Relaxed structures from a DFT study of N2H4 adsorbed on a free sheet of graphene

They can include metastable forms and reference structures, such as a clean host or a free molecule. Learned potentials proposed many of the starting structures, and made any amorphous part.

A slab (C50H4N2), relaxed in r2SCAN+rVV10 with the first atom held:
56
Lattice="12.2736 0 0 -6.1368 10.6293 0 0 0 17" pbc="T T F"
C 0 0 5.001
C 2.455 0 5
C 4.909 0 4.999
C 7.364 0 4.998
C 9.819 0 4.997
C 0 1.417 4.991
C 2.455 1.417 4.997
C 4.91 1.417 4.998
C 7.364 1.418 4.995
C 9.819 1.418 4.989
C -1.227 2.127 4.982
C 1.228 2.126 4.992
C 3.682 2.126 4.997
C 6.136 2.126 4.996
C 8.591 2.127 4.989
C -1.228 3.544 4.978
C 1.227 3.543 4.988
C 3.682 3.543 4.996
C 6.137 3.543 4.995
C 8.592 3.544 4.985
C -2.455 4.252 4.981
C -0.001 4.252 4.984
C 2.455 4.252 4.994
C 4.909 4.252 4.997
C 7.364 4.252 4.991
C -2.455 5.669 4.987
C 0 5.67 4.99
C 2.455 5.669 4.995
C 4.909 5.669 4.998
C 7.364 5.669 4.994
C -3.682 6.377 4.994
C -1.228 6.378 4.991
C 1.227 6.378 4.994
C 3.682 6.378 4.998
C 6.137 6.378 4.998
C -3.682 7.795 4.998
C -1.228 7.795 4.996
C 1.227 7.795 4.998
C 3.682 7.795 5
C 6.137 7.795 5.001
C -4.909 8.503 5.002
C -2.455 8.503 4.998
C 0 8.503 4.998
C 2.454 8.503 5
C 4.909 8.503 5.002
C -4.909 9.921 5.003
C -2.455 9.921 5
C 0 9.921 4.999
C 2.454 9.921 4.999
C 4.909 9.92 5.001
H 10.06 2.27 7.575
H 0.028 3.384 7.577
H -0.103 1.866 8.162
N 10.459 2.976 8.188
N -0.394 2.828 8.31
H 10.065 2.837 9.109

A slab (C50H4N2), relaxed in r2SCAN+rVV10 with the first atom held:
56
Lattice="12.2736 0 0 -6.1368 10.6293 0 0 0 17" pbc="T T F"
C 0 0 5.001
C 2.454 0 4.994
C 4.909 0 5.012
C 7.364 0.001 5.022
C 9.819 0.001 5.016
C 0 1.418 5.005
C 2.455 1.417 5.001
C 4.909 1.418 5.015
C 7.364 1.418 5.022
C 9.819 1.418 5.017
C -1.228 2.127 5.013
C 1.227 2.127 5.005
C 3.682 2.127 5.011
C 6.137 2.127 5.021
C 8.591 2.127 5.021
C -1.228 3.544 5.017
C 1.227 3.544 5.013
C 3.682 3.544 5.017
C 6.137 3.544 5.022
C 8.591 3.544 5.021
C -2.455 4.253 5.02
C 0 4.253 5.017
C 2.455 4.253 5.017
C 4.909 4.253 5.021
C 7.364 4.253 5.022
C -2.455 5.67 5.018
C 0 5.67 5.02
C 2.455 5.67 5.021
C 4.91 5.67 5.021
C 7.364 5.67 5.019
C -3.683 6.379 5.014
C -1.228 6.378 5.018
C 1.227 6.378 5.021
C 3.682 6.379 5.021
C 6.137 6.379 5.018
C -3.683 7.796 5.005
C -1.228 7.796 5.015
C 1.227 7.796 5.022
C 3.682 7.796 5.019
C 6.138 7.796 5.01
C -4.909 8.504 5.001
C -2.456 8.504 5.005
C 0 8.504 5.019
C 2.455 8.504 5.021
C 4.91 8.504 5.013
C -4.91 9.92 4.994
C -2.455 9.92 5.002
C 0 9.921 5.019
C 2.455 9.921 5.021
C 4.909 9.921 5.01
H 1.334 0.373 7.483
H -2.709 9.745 8.006
N -3.686 9.496 8.134
N 1.634 0.018 8.384
H 2.159 0.76 8.838
H -3.744 8.906 8.955

A slab (C50H4N2), relaxed in r2SCAN+rVV10 with the first atom held:
56
Lattice="12.2736 0 0 -6.1368 10.6293 0 0 0 17" pbc="T T F"
C 0 0 5.001
C 2.455 -0.001 5.008
C 4.91 -0.001 5.012
C 7.365 -0.001 5.009
C 9.82 -0.001 5.001
C 0 1.416 4.991
C 2.455 1.417 5.005
C 4.91 1.416 5.011
C 7.365 1.416 5.008
C 9.821 1.416 4.995
C -1.226 2.125 4.989
C 1.227 2.125 4.996
C 3.682 2.125 5.009
C 6.137 2.125 5.011
C 8.593 2.125 5.003
C -1.226 3.541 4.994
C 1.227 3.542 4.999
C 3.683 3.542 5.009
C 6.137 3.542 5.011
C 8.593 3.542 5.005
C -2.453 4.25 5.002
C 0 4.25 4.999
C 2.454 4.251 5.006
C 4.91 4.251 5.011
C 7.365 4.251 5.01
C -2.454 5.668 5.007
C 0.001 5.667 5.005
C 2.455 5.668 5.009
C 4.91 5.668 5.012
C 7.365 5.668 5.011
C -3.681 6.377 5.011
C -1.227 6.376 5.008
C 1.228 6.377 5.008
C 3.682 6.377 5.011
C 6.137 6.377 5.012
C -3.682 7.794 5.012
C -1.227 7.794 5.011
C 1.228 7.794 5.011
C 3.683 7.794 5.011
C 6.137 7.794 5.012
C -4.909 8.503 5.012
C -2.454 8.502 5.012
C 0.001 8.502 5.011
C 2.455 8.503 5.01
C 4.91 8.504 5.009
C -4.91 9.92 5.008
C -2.454 9.92 5.012
C 0.001 9.92 5.011
C 2.456 9.92 5.007
C 4.91 9.92 5.004
H 10.278 1.66 7.925
H 0.765 1.882 7.9
N 11.174 1.242 8.14
N -0.128 2.295 8.141
H 11.097 0.798 9.05
H -0.032 2.721 9.058

A slab (C50H4N2), relaxed in r2SCAN+rVV10 with the first atom held:
56
Lattice="12.2736 0 0 -6.1368 10.6293 0 0 0 17" pbc="T T F"
C 0 0 5.001
C 2.454 0 5.006
C 4.909 0 5.005
C 7.364 0 4.999
C 9.819 0 4.996
C 0 1.417 5.004
C 2.455 1.417 5.006
C 4.909 1.417 5.007
C 7.364 1.417 5.004
C 9.819 1.417 5.003
C -1.227 2.126 5.005
C 1.227 2.126 5.006
C 3.682 2.126 5.007
C 6.136 2.126 5.007
C 8.591 2.126 5.005
C -1.227 3.543 5.006
C 1.227 3.543 5.005
C 3.682 3.543 5.006
C 6.136 3.543 5.007
C 8.591 3.543 5.007
C -2.455 4.252 5.007
C 0 4.252 5.005
C 2.455 4.252 5.003
C 4.909 4.252 5.005
C 7.364 4.252 5.007
C -2.455 5.669 5.006
C 0 5.669 5.001
C 2.455 5.669 4.997
C 4.909 5.669 5.001
C 7.364 5.669 5.006
C -3.682 6.377 5.007
C -1.227 6.377 5.004
C 1.228 6.377 4.995
C 3.682 6.377 4.994
C 6.136 6.377 5.003
C -3.682 7.795 5.006
C -1.228 7.794 5.003
C 1.228 7.794 4.988
C 3.682 7.794 4.985
C 6.137 7.794 5
C -4.91 8.503 5.004
C -2.455 8.503 5.006
C 0 8.503 4.997
C 2.455 8.502 4.981
C 4.909 8.503 4.993
C -4.91 9.92 5.003
C -2.455 9.92 5.006
C 0 9.92 5
C 2.455 9.92 4.99
C 4.909 9.92 4.996
H 3.37 8.613 7.737
H 1.739 8.684 7.765
N 2.543 8.176 8.126
N 2.641 8.272 9.553
H 2.106 7.506 9.94
H 2.233 9.134 9.9
